Relaxed structures: Fm-3m Rh(110) on P63mc AlN(11-20)

8 cells of Rh(110) on 3 of AlN(11-20), with [1-10] along [1-100]; the film is strained by +0.1% and −1.7% in the plane and +0.9% along its normal. The learned potential PET-MAD placed the film on the substrate, for up to three pairs of terminations. DFT then relaxed up to 6 Å on each side of the interface, with the rest of the substrate held and the rest of the film rigid, and the same atoms of each slab alone.

The interface (Al72N72Rh72), relaxed in r2SCAN+rVV10:
216
Lattice="0 5.3721 0 -14.9154 0 0 0 0 43.2" pbc="T T F"
N -11.808 0.896 6.806
N -6.837 0.896 6.806
N -1.865 0.896 6.806
N -14.293 4.478 6.806
N -9.321 4.478 6.806
N -4.349 4.478 6.806
Al -10.046 0.734 6.977
Al -5.074 0.734 6.977
Al -0.102 0.734 6.977
Al -12.53 4.64 6.974
Al -7.559 4.64 6.974
Al -2.587 4.64 6.974
N -14.324 1.79 8.326
Al -12.428 1.804 8.289
N -9.353 1.79 8.326
Al -7.456 1.804 8.289
N -4.381 1.79 8.326
Al -2.484 1.804 8.289
N -11.838 3.582 8.324
Al -9.943 3.568 8.288
N -6.867 3.582 8.324
Al -4.971 3.568 8.288
N -1.895 3.582 8.324
Al 0.001 3.568 8.288
N -11.853 0.905 9.882
Al -9.953 0.891 9.901
N -6.881 0.905 9.882
Al -4.981 0.891 9.901
N -1.909 0.905 9.882
Al -0.009 0.891 9.901
N -14.338 4.468 9.881
Al -12.438 4.482 9.9
N -9.366 4.468 9.881
Al -7.466 4.482 9.9
N -4.395 4.468 9.881
Al -2.494 4.482 9.9
N -14.333 1.79 11.434
Al -12.438 1.794 11.436
N -9.361 1.79 11.434
Al -7.466 1.794 11.436
N -4.39 1.79 11.434
Al -2.494 1.794 11.436
N -11.848 3.582 11.433
Al -9.952 3.579 11.436
N -6.876 3.582 11.433
Al -4.98 3.579 11.436
N -1.904 3.582 11.433
Al -0.009 3.579 11.436
N -11.849 0.895 12.982
Al -9.952 0.895 12.982
N -6.878 0.895 12.982
Al -4.98 0.895 12.982
N -1.906 0.895 12.982
Al -0.008 0.895 12.982
N -14.335 4.477 12.982
Al -12.438 4.477 12.982
N -9.364 4.477 12.982
Al -7.466 4.477 12.982
N -4.392 4.477 12.982
Al -2.494 4.477 12.982
N -14.335 1.791 14.533
Al -12.438 1.791 14.533
N -9.364 1.791 14.533
Al -7.466 1.791 14.533
N -4.392 1.791 14.533
Al -2.494 1.791 14.533
N -11.849 3.581 14.533
Al -9.952 3.581 14.533
N -6.878 3.581 14.533
Al -4.98 3.581 14.533
N -1.906 3.581 14.533
Al -0.008 3.581 14.533
N -11.849 0.895 16.084
Al -9.952 0.895 16.084
N -6.878 0.895 16.084
Al -4.98 0.895 16.084
N -1.906 0.895 16.084
Al -0.008 0.895 16.084
N -14.335 4.477 16.084
Al -12.438 4.477 16.084
N -9.364 4.477 16.084
Al -7.466 4.477 16.084
N -4.392 4.477 16.084
Al -2.494 4.477 16.084
N -14.335 1.791 17.635
Al -12.438 1.791 17.635
N -9.364 1.791 17.635
Al -7.466 1.791 17.635
N -4.392 1.791 17.635
Al -2.494 1.791 17.635
N -11.849 3.581 17.635
Al -9.952 3.581 17.635
N -6.878 3.581 17.635
Al -4.98 3.581 17.635
N -1.906 3.581 17.635
Al -0.008 3.581 17.635
N -11.852 0.903 19.196
Al -9.956 0.894 19.183
N -6.879 0.894 19.184
Al -4.981 0.891 19.195
N -1.907 0.895 19.18
Al -0.008 0.895 19.181
N -14.336 4.478 19.184
Al -12.438 4.481 19.195
N -9.365 4.476 19.18
Al -7.466 4.476 19.181
N -4.394 4.469 19.196
Al -2.499 4.478 19.183
N -14.336 1.793 20.728
Al -12.443 1.807 20.75
N -9.374 1.782 20.742
Al -7.474 1.793 20.724
Al -2.501 1.799 20.716
Al -9.959 3.573 20.716
N -6.879 3.578 20.728
Al -4.986 3.564 20.749
N -1.916 3.59 20.742
Al -0.016 3.578 20.724
N -4.396 1.77 20.763
N -11.854 3.601 20.763
N -1.866 0.89 22.245
N -9.324 4.481 22.245
Al -14.9 0.875 22.276
N -11.873 0.915 22.314
Al -9.993 0.862 22.289
N -6.879 0.9 22.277
Al -4.989 0.865 22.345
N -14.337 4.471 22.277
Al -12.447 4.506 22.345
Al -7.442 4.496 22.276
N -4.416 4.456 22.314
Al -2.536 4.509 22.29
N -14.286 1.837 23.75
Al -2.47 1.865 23.676
Al -9.928 3.505 23.675
N -6.829 3.534 23.749
N -4.308 1.747 23.831
N -9.417 1.75 23.806
Al -7.561 1.807 23.756
N -11.766 3.623 23.831
N -1.959 3.62 23.806
Al -0.103 3.564 23.755
Al -12.402 1.871 23.881
Al -4.944 3.5 23.881
Rh -10.577 1.357 25.668
Rh -3.119 4.01 25.668
Rh -3.357 1.303 25.802
Rh -14.425 1.386 25.751
Rh -6.967 3.981 25.751
Rh -10.815 4.064 25.803
Rh -6.912 1.222 25.943
Rh -14.369 4.144 25.944
Rh -1.368 0.021 27.074
Rh -12.543 0.075 27.108
Rh -12.566 2.687 27.093
Rh -8.816 2.68 27.074
Rh -5.108 2.679 27.093
Rh -1.358 2.686 27.074
Rh -8.826 5.345 27.074
Rh -5.085 5.291 27.107
Rh -14.432 1.349 28.427
Rh -3.257 1.332 28.414
Rh -10.658 1.352 28.388
Rh -10.714 4.033 28.414
Rh -6.974 4.017 28.427
Rh -3.2 4.014 28.388
Rh -6.963 1.349 28.535
Rh -14.42 4.016 28.535
Rh -12.544 0.007 29.801
Rh -1.382 0 29.799
Rh -12.547 2.676 29.805
Rh -8.839 2.69 29.802
Rh -5.089 2.69 29.805
Rh -1.381 2.676 29.802
Rh -8.84 5.366 29.799
Rh -5.086 5.359 29.801
Rh -14.422 1.34 31.156
Rh -10.693 1.34 31.156
Rh -6.964 1.34 31.156
Rh -3.235 1.34 31.156
Rh -14.422 4.026 31.156
Rh -10.693 4.026 31.156
Rh -6.964 4.026 31.156
Rh -3.235 4.026 31.156
Rh -12.557 2.682 32.456
Rh -8.828 2.682 32.456
Rh -5.099 2.682 32.456
Rh -1.37 2.682 32.456
Rh -12.557 5.368 32.456
Rh -8.828 5.368 32.456
Rh -5.099 5.368 32.456
Rh -1.37 5.368 32.456
Rh -14.419 1.34 33.835
Rh -10.691 1.34 33.835
Rh -6.962 1.34 33.835
Rh -3.233 1.34 33.835
Rh -14.419 4.026 33.835
Rh -10.691 4.026 33.835
Rh -6.962 4.026 33.835
Rh -3.233 4.026 33.835
Rh -12.555 2.68 35.201
Rh -8.826 2.68 35.201
Rh -5.097 2.68 35.201
Rh -1.368 2.68 35.201
Rh -12.555 5.366 35.201
Rh -8.826 5.366 35.201
Rh -5.097 5.366 35.201
Rh -1.368 5.366 35.201
Rh -14.418 1.336 36.423
Rh -10.689 1.336 36.423
Rh -6.96 1.336 36.423
Rh -3.231 1.336 36.423
Rh -14.418 4.022 36.423
Rh -10.689 4.022 36.423
Rh -6.96 4.022 36.423
Rh -3.231 4.022 36.423

The strained slab of Fm-3m Rh(110) alone (Rh72), relaxed in r2SCAN+rVV10:
72
Lattice="0 5.3721 0 -14.9154 0 0 0 0 24" pbc="T T F"
Rh -14.457 1.339 6.724
Rh -10.728 1.339 6.724
Rh -6.999 1.339 6.724
Rh -3.27 1.339 6.724
Rh -14.457 4.025 6.724
Rh -10.728 4.025 6.724
Rh -6.999 4.025 6.724
Rh -3.27 4.025 6.724
Rh -12.593 2.682 7.96
Rh -8.864 2.682 7.96
Rh -5.135 2.682 7.96
Rh -1.406 2.682 7.96
Rh -12.593 5.368 7.96
Rh -8.864 5.368 7.96
Rh -5.135 5.368 7.96
Rh -1.406 5.368 7.96
Rh -14.457 1.339 9.302
Rh -10.728 1.339 9.302
Rh -6.999 1.339 9.302
Rh -3.271 1.339 9.302
Rh -14.457 4.025 9.302
Rh -10.728 4.025 9.302
Rh -6.999 4.025 9.302
Rh -3.271 4.025 9.302
Rh -12.593 2.683 10.684
Rh -8.864 2.683 10.684
Rh -5.135 2.683 10.684
Rh -1.406 2.683 10.684
Rh -12.593 5.369 10.684
Rh -8.864 5.369 10.684
Rh -5.135 5.369 10.684
Rh -1.406 5.369 10.684
Rh -14.458 1.34 12.011
Rh -10.729 1.34 12.011
Rh -7 1.34 12.011
Rh -3.271 1.34 12.011
Rh -14.458 4.026 12.011
Rh -10.729 4.026 12.011
Rh -7 4.026 12.011
Rh -3.271 4.026 12.011
Rh -12.593 2.682 13.312
Rh -8.864 2.682 13.312
Rh -5.135 2.682 13.312
Rh -1.406 2.682 13.312
Rh -12.593 5.368 13.312
Rh -8.864 5.368 13.312
Rh -5.135 5.368 13.312
Rh -1.406 5.368 13.312
Rh -14.455 1.34 14.691
Rh -10.726 1.34 14.691
Rh -6.998 1.34 14.691
Rh -3.269 1.34 14.691
Rh -14.455 4.026 14.691
Rh -10.726 4.026 14.691
Rh -6.998 4.026 14.691
Rh -3.269 4.026 14.691
Rh -12.591 2.68 16.057
Rh -8.862 2.68 16.057
Rh -5.133 2.68 16.057
Rh -1.404 2.68 16.057
Rh -12.591 5.366 16.057
Rh -8.862 5.366 16.057
Rh -5.133 5.366 16.057
Rh -1.404 5.366 16.057
Rh -14.454 1.336 17.278
Rh -10.725 1.336 17.278
Rh -6.996 1.336 17.278
Rh -3.267 1.336 17.278
Rh -14.454 4.022 17.278
Rh -10.725 4.022 17.278
Rh -6.996 4.022 17.278
Rh -3.267 4.022 17.278
